Relaxed crystal structures

Li3NbO4 (P4122), relaxed in r2SCAN:
{"group": "P4_122", "cell": {"a": 5.978, "c": 8.3}, "sites": [["Nb", "4b", 0.5, 0.2151, 0], ["Li", "4b", 0.5, 0.7398, 0], ["Li", "4a", 0, 0.2374, 0], ["Li", "4a", 0, 0.7816, 0], ["O", "8d", 0.261, 0.0113, 0.0054], ["O", "8d", 0.2641, 0.4878, 0.9865]]}

LiMgNbO4 (P4122), relaxed in r2SCAN:
{"group": "P4_122", "cell": {"a": 6.104, "c": 8.38}, "sites": [["Nb", "4b", 0.5, 0.2157, 0], ["Li", "4a", 0, 0.2183, 0], ["Mg", "4c", 0.2568, 0.2568, 0.375], ["O", "8d", 0.2645, 0.0198, 0.0047], ["O", "8d", 0.2672, 0.4838, 0.9835]]}

CaYMgNbO6 (P21), relaxed in r2SCAN:
{"group": "P2_1", "cell": {"a": 5.386, "b": 5.622, "c": 7.778, "beta": 90.3}, "sites": [["Y", "2a", 0.7334, 0.065, 0.0022], ["Ca", "2a", 0.7618, 0.9466, 0.4985], ["Mg", "2a", 0.2479, 0.0031, 0.7504], ["Nb", "2a", 0.7564, 0.4999, 0.7435], ["O", "2a", 0.8651, 0.4574, 0.9959], ["O", "2a", 0.6545, 0.5372, 0.5063], ["O", "2a", 0.4556, 0.3053, 0.8127], ["O", "2a", 0.0548, 0.6869, 0.7088], ["O", "2a", 0.9316, 0.2002, 0.702], ["O", "2a", 0.5578, 0.7902, 0.8166]]}

Mg2AlNbO6 (R3), relaxed in r2SCAN:
{"group": "R3", "cell": {"a": 5.067, "c": 13.571}, "sites": [["Nb", "3a", 0, 0, 0], ["Al", "3a", 0, 0, 0.5002], ["Mg", "3a", 0, 0, 0.285], ["Mg", "3a", 0, 0, 0.7915], ["O", "9b", 0.0513, 0.3546, 0.0687], ["O", "9b", 0.6572, 0.955, 0.5658]]}

Mg2AlNbO6 (Pna21), relaxed in r2SCAN:
{"group": "Pna2_1", "cell": {"a": 5.176, "b": 8.733, "c": 9.443}, "sites": [["Mg", "4a", 0.6778, 0.8375, 0], ["Mg", "4a", 0.1677, 0.3401, 0.7638], ["Al", "4a", 0.8355, 0.6544, 0.695], ["Nb", "4a", 0.6563, 0.4746, 0.9906], ["O", "4a", 0.3347, 0.8464, 0.882], ["O", "4a", 0.0134, 0.5001, 0.6271], ["O", "4a", 0.5058, 0.6766, 0.6387], ["O", "4a", 0.5312, 0.6636, 0.1148], ["O", "4a", 0.8257, 0.3375, 0.8749], ["O", "4a", 0.3484, 0.491, 0.8956]]}
